Relaxed surfaces of V3Ti2C5 (C2/m)

Miller indices refer to the conventional cell with roughly a = 9.9 Å, b = 3.0 Å, c = 7.3 Å, beta = 119.5°. A slab's termination, or an adsorbate's site, needn't be the most stable one. Unless it was free, the lattice is the bulk crystal's, which may come from another functional.

A (31-2) slab (25 C, 10 Ti and 15 V atoms), relaxed in r2SCAN:
50
Lattice="6.6626 0 0 -0.0022 6.6609 0 0 0 23.1836" pbc="T T F"
C 1.95 0.702 7.329
C 4.714 5.971 7.347
Ti 4.016 1.344 7.436
C 6.031 2.001 7.38
C 3.341 3.331 7.351
C 0.623 4.645 7.357
Ti 2.661 5.313 7.433
V 6.65 0.011 7.539
V 5.349 4 7.543
V 1.318 2.65 7.559
C 6.639 0.023 9.447
Ti 2.037 0.657 9.536
C 4.029 1.336 9.488
C 1.339 2.656 9.474
V 3.347 3.309 9.525
C 5.311 3.996 9.45
Ti 0.686 4.664 9.542
C 2.701 5.305 9.478
V 4.634 6.013 9.541
V 5.975 2.004 9.558
Ti 0.014 0.007 11.6
C 2.03 0.673 11.617
V 3.989 1.35 11.613
C 6.003 1.999 11.592
V 1.355 2.648 11.57
C 3.313 3.325 11.566
Ti 5.33 3.991 11.583
C 0.703 4.639 11.622
V 2.671 5.329 11.592
C 4.639 6.02 11.562
V 6.031 1.994 13.626
Ti 3.307 3.34 13.648
V 0.708 4.646 13.643
Ti 4.656 5.994 13.642
C 0.033 0.002 13.734
V 1.997 0.689 13.659
C 4.005 1.342 13.71
C 1.315 2.662 13.695
C 5.367 3.975 13.736
C 2.641 5.354 13.705
V 4.025 1.348 15.625
V 5.357 3.987 15.645
V 6.655 6.659 15.641
Ti 1.328 2.654 15.747
C 2.003 0.667 15.833
C 5.975 1.997 15.804
C 0.627 4.688 15.837
Ti 2.68 5.345 15.75
C 4.719 6.014 15.827
C 3.394 3.296 15.855

A (101) slab (25 C, 10 Ti and 15 V atoms), relaxed in r2SCAN:
50
Lattice="2.9766 0 0 0 14.9092 0 0 0 23.1959" pbc="T T F"
C 0 0.042 7.34
C 0 6.021 7.35
C 0 2.935 7.356
Ti 1.488 4.471 7.424
C 0 8.936 7.379
C 0 11.851 7.364
Ti 1.488 13.392 7.442
V 1.488 1.494 7.561
V 1.488 7.458 7.567
V 1.488 10.402 7.551
C 1.488 1.515 9.472
V 0 3.02 9.547
C 1.488 4.462 9.453
V 0 5.908 9.519
C 1.488 7.405 9.485
C 1.488 10.452 9.457
C 1.488 13.377 9.498
Ti 0 14.871 9.531
Ti 0 8.926 9.56
V 0 11.943 9.576
V 1.488 1.468 11.572
C 0 2.939 11.587
Ti 1.488 4.464 11.58
C 0 5.988 11.553
V 1.488 7.448 11.598
C 0 8.909 11.643
Ti 1.488 10.433 11.616
C 0 11.958 11.609
V 1.488 13.429 11.624
C 0 14.903 11.598
V 0 2.953 13.62
Ti 0 5.97 13.636
V 0 11.876 13.648
Ti 0 0.025 13.665
C 1.488 1.52 13.698
C 1.488 4.444 13.739
C 1.488 7.491 13.711
V 0 8.988 13.677
C 1.488 10.434 13.743
C 1.488 13.382 13.724
V 1.488 4.495 15.645
V 1.488 7.439 15.629
V 1.488 13.402 15.634
Ti 1.488 1.505 15.754
C 0 3.046 15.832
C 0 5.961 15.816
C 0 8.876 15.846
Ti 1.488 10.425 15.772
C 0 11.962 15.84
C 0 14.854 15.856
